Relaxed structures from a DFT study of CH3CH adsorbed on Ir(111)

They can include metastable forms and reference structures, such as a clean host or a free molecule. Learned potentials proposed many of the starting structures, and made any amorphous part.

A slab (C2H4Ir96), relaxed in rev-vdW-DF2 with the first 64 atoms held:
102
Lattice="10.9144 0 0 -5.4572 9.4522 0 0 0 27.5" pbc="T T F"
Ir 1.364 0.788 6
Ir 4.093 0.788 6
Ir 6.822 0.788 6
Ir 9.55 0.788 6
Ir 0 3.151 6
Ir 2.729 3.151 6
Ir 5.457 3.151 6
Ir 8.186 3.151 6
Ir -1.364 5.514 6
Ir 1.364 5.514 6
Ir 4.093 5.514 6
Ir 6.822 5.514 6
Ir -2.729 7.877 6
Ir 0 7.877 6
Ir 2.729 7.877 6
Ir 5.457 7.877 6
Ir 0 0 8.228
Ir 2.729 0 8.228
Ir 5.457 0 8.228
Ir 8.186 0 8.228
Ir -1.364 2.363 8.228
Ir 1.364 2.363 8.228
Ir 4.093 2.363 8.228
Ir 6.822 2.363 8.228
Ir -2.729 4.726 8.228
Ir 0 4.726 8.228
Ir 2.729 4.726 8.228
Ir 5.457 4.726 8.228
Ir -4.093 7.089 8.228
Ir -1.364 7.089 8.228
Ir 1.364 7.089 8.228
Ir 4.093 7.089 8.228
Ir 0 1.575 10.456
Ir 2.729 1.575 10.456
Ir 5.457 1.575 10.456
Ir 8.186 1.575 10.456
Ir -1.364 3.938 10.456
Ir 1.364 3.938 10.456
Ir 4.093 3.938 10.456
Ir 6.822 3.938 10.456
Ir -2.729 6.301 10.456
Ir 0 6.301 10.456
Ir 2.729 6.301 10.456
Ir 5.457 6.301 10.456
Ir -4.093 8.665 10.456
Ir -1.364 8.665 10.456
Ir 1.364 8.665 10.456
Ir 4.093 8.665 10.456
Ir 1.364 0.788 12.684
Ir 4.093 0.788 12.684
Ir 6.822 0.788 12.684
Ir 9.55 0.788 12.684
Ir 0 3.151 12.684
Ir 2.729 3.151 12.684
Ir 5.457 3.151 12.684
Ir 8.186 3.151 12.684
Ir -1.364 5.514 12.684
Ir 1.364 5.514 12.684
Ir 4.093 5.514 12.684
Ir 6.822 5.514 12.684
Ir -2.729 7.877 12.684
Ir 0 7.877 12.684
Ir 2.729 7.877 12.684
Ir 5.457 7.877 12.684
Ir 5.461 -0.001 14.897
Ir -1.364 2.362 14.9
Ir 1.374 2.362 14.9
Ir 4.103 2.374 14.91
Ir 6.825 2.374 14.906
Ir 0.003 4.715 14.913
Ir 2.735 4.725 14.897
Ir 5.46 4.713 14.913
Ir 8.184 4.719 14.896
Ir -1.362 7.074 14.897
Ir 1.366 7.077 14.899
Ir 4.097 7.08 14.902
Ir 6.825 7.078 14.903
Ir -5.453 9.451 14.896
Ir -2.722 9.451 14.9
Ir 2.73 9.45 14.903
Ir 5.472 1.504 17.055
Ir 0.013 1.571 17.082
Ir 2.731 1.56 17.084
Ir 8.205 1.559 17.088
Ir -1.371 3.925 17.083
Ir 1.398 3.921 17.082
Ir -2.715 6.287 17.078
Ir 0.01 6.286 17.083
Ir 2.738 6.289 17.08
Ir 5.463 6.348 17.07
Ir -1.354 8.637 17.082
Ir 1.38 8.637 17.081
Ir -4.071 8.665 17.083
Ir 4.101 8.667 17.079
Ir 4.119 3.922 17.21
Ir 6.824 3.922 17.207
C 5.476 3.852 18.8
H 5.48 2.861 19.294
H 5.465 5.968 19.418
C 5.471 4.941 19.845
H 4.575 4.853 20.485
H 6.367 4.862 20.485

A slab (C2H4Ir96), relaxed in rev-vdW-DF2 with the first 64 atoms held:
102
Lattice="10.9144 0 0 -5.4572 9.4522 0 0 0 27.5" pbc="T T F"
Ir 1.364 0.788 6
Ir 4.093 0.788 6
Ir 6.822 0.788 6
Ir 9.55 0.788 6
Ir 0 3.151 6
Ir 2.729 3.151 6
Ir 5.457 3.151 6
Ir 8.186 3.151 6
Ir -1.364 5.514 6
Ir 1.364 5.514 6
Ir 4.093 5.514 6
Ir 6.822 5.514 6
Ir -2.729 7.877 6
Ir 0 7.877 6
Ir 2.729 7.877 6
Ir 5.457 7.877 6
Ir 0 0 8.228
Ir 2.729 0 8.228
Ir 5.457 0 8.228
Ir 8.186 0 8.228
Ir -1.364 2.363 8.228
Ir 1.364 2.363 8.228
Ir 4.093 2.363 8.228
Ir 6.822 2.363 8.228
Ir -2.729 4.726 8.228
Ir 0 4.726 8.228
Ir 2.729 4.726 8.228
Ir 5.457 4.726 8.228
Ir -4.093 7.089 8.228
Ir -1.364 7.089 8.228
Ir 1.364 7.089 8.228
Ir 4.093 7.089 8.228
Ir 0 1.575 10.456
Ir 2.729 1.575 10.456
Ir 5.457 1.575 10.456
Ir 8.186 1.575 10.456
Ir -1.364 3.938 10.456
Ir 1.364 3.938 10.456
Ir 4.093 3.938 10.456
Ir 6.822 3.938 10.456
Ir -2.729 6.301 10.456
Ir 0 6.301 10.456
Ir 2.729 6.301 10.456
Ir 5.457 6.301 10.456
Ir -4.093 8.665 10.456
Ir -1.364 8.665 10.456
Ir 1.364 8.665 10.456
Ir 4.093 8.665 10.456
Ir 1.364 0.788 12.684
Ir 4.093 0.788 12.684
Ir 6.822 0.788 12.684
Ir 9.55 0.788 12.684
Ir 0 3.151 12.684
Ir 2.729 3.151 12.684
Ir 5.457 3.151 12.684
Ir 8.186 3.151 12.684
Ir -1.364 5.514 12.684
Ir 1.364 5.514 12.684
Ir 4.093 5.514 12.684
Ir 6.822 5.514 12.684
Ir -2.729 7.877 12.684
Ir 0 7.877 12.684
Ir 2.729 7.877 12.684
Ir 5.457 7.877 12.684
Ir 5.47 0.003 14.896
Ir 8.196 0.003 14.912
Ir -1.363 2.362 14.899
Ir 1.368 2.36 14.896
Ir 4.104 2.362 14.899
Ir 6.826 2.367 14.895
Ir 0.001 4.725 14.903
Ir 2.736 4.728 14.899
Ir 5.469 4.729 14.915
Ir 8.176 4.716 14.91
Ir -1.367 7.084 14.903
Ir 1.373 7.093 14.898
Ir 4.095 7.085 14.896
Ir 6.815 7.074 14.912
Ir -5.453 9.444 14.9
Ir -2.725 9.446 14.9
Ir 0.01 1.567 17.08
Ir 2.739 1.558 17.083
Ir 5.472 1.574 17.078
Ir 8.193 1.587 17.083
Ir -1.338 3.926 17.085
Ir 1.368 3.93 17.08
Ir 4.053 3.907 17.061
Ir -2.659 6.324 17.068
Ir 0.035 6.3 17.08
Ir 2.746 6.295 17.08
Ir 4.123 8.644 17.082
Ir -4.08 8.673 17.082
Ir -1.336 8.672 17.081
Ir 1.384 8.664 17.082
Ir 6.835 3.944 17.21
Ir 5.483 6.285 17.212
C 6.162 5.114 18.804
H 5.318 4.634 19.331
H -2.888 6.181 19.333
C 7.145 5.679 19.801
H 7.547 4.876 20.442
H 6.658 6.435 20.441

A slab (C2H4Ir96), relaxed in rev-vdW-DF2 with the first 64 atoms held:
102
Lattice="10.9144 0 0 -5.4572 9.4522 0 0 0 27.5" pbc="T T F"
Ir 1.364 0.788 6
Ir 4.093 0.788 6
Ir 6.822 0.788 6
Ir 9.55 0.788 6
Ir 0 3.151 6
Ir 2.729 3.151 6
Ir 5.457 3.151 6
Ir 8.186 3.151 6
Ir -1.364 5.514 6
Ir 1.364 5.514 6
Ir 4.093 5.514 6
Ir 6.822 5.514 6
Ir -2.729 7.877 6
Ir 0 7.877 6
Ir 2.729 7.877 6
Ir 5.457 7.877 6
Ir 0 0 8.228
Ir 2.729 0 8.228
Ir 5.457 0 8.228
Ir 8.186 0 8.228
Ir -1.364 2.363 8.228
Ir 1.364 2.363 8.228
Ir 4.093 2.363 8.228
Ir 6.822 2.363 8.228
Ir -2.729 4.726 8.228
Ir 0 4.726 8.228
Ir 2.729 4.726 8.228
Ir 5.457 4.726 8.228
Ir -4.093 7.089 8.228
Ir -1.364 7.089 8.228
Ir 1.364 7.089 8.228
Ir 4.093 7.089 8.228
Ir 0 1.575 10.456
Ir 2.729 1.575 10.456
Ir 5.457 1.575 10.456
Ir 8.186 1.575 10.456
Ir -1.364 3.938 10.456
Ir 1.364 3.938 10.456
Ir 4.093 3.938 10.456
Ir 6.822 3.938 10.456
Ir -2.729 6.301 10.456
Ir 0 6.301 10.456
Ir 2.729 6.301 10.456
Ir 5.457 6.301 10.456
Ir -4.093 8.665 10.456
Ir -1.364 8.665 10.456
Ir 1.364 8.665 10.456
Ir 4.093 8.665 10.456
Ir 1.364 0.788 12.684
Ir 4.093 0.788 12.684
Ir 6.822 0.788 12.684
Ir 9.55 0.788 12.684
Ir 0 3.151 12.684
Ir 2.729 3.151 12.684
Ir 5.457 3.151 12.684
Ir 8.186 3.151 12.684
Ir -1.364 5.514 12.684
Ir 1.364 5.514 12.684
Ir 4.093 5.514 12.684
Ir 6.822 5.514 12.684
Ir -2.729 7.877 12.684
Ir 0 7.877 12.684
Ir 2.729 7.877 12.684
Ir 5.457 7.877 12.684
Ir -1.361 2.361 14.899
Ir 1.369 2.36 14.898
Ir 4.101 2.364 14.897
Ir 6.823 2.368 14.905
Ir 0.004 4.725 14.899
Ir 2.742 4.727 14.9
Ir 5.462 4.743 14.917
Ir 8.183 4.727 14.897
Ir -1.367 7.086 14.903
Ir 1.374 7.087 14.903
Ir 4.112 7.077 14.915
Ir 6.81 7.076 14.916
Ir -5.452 9.441 14.899
Ir -2.727 9.445 14.9
Ir 2.736 9.444 14.903
Ir 0.004 9.45 14.898
Ir 0.013 1.573 17.08
Ir 2.744 1.568 17.088
Ir 5.47 1.566 17.081
Ir 8.2 1.568 17.081
Ir -1.351 3.931 17.083
Ir 1.374 3.928 17.08
Ir 4.09 3.92 17.073
Ir 6.844 3.916 17.081
Ir -2.695 6.292 17.077
Ir 0.015 6.293 17.082
Ir 2.722 6.288 17.081
Ir -4.077 8.675 17.074
Ir -1.349 8.659 17.081
Ir 1.372 8.661 17.082
Ir 4.099 8.678 17.079
Ir 5.472 6.299 17.352
C 5.408 6.305 19.236
H 4.809 5.516 19.723
H -4.295 8.041 19.741
C 6.056 7.219 20.205
H 6.741 6.627 20.843
H 5.289 7.633 20.886
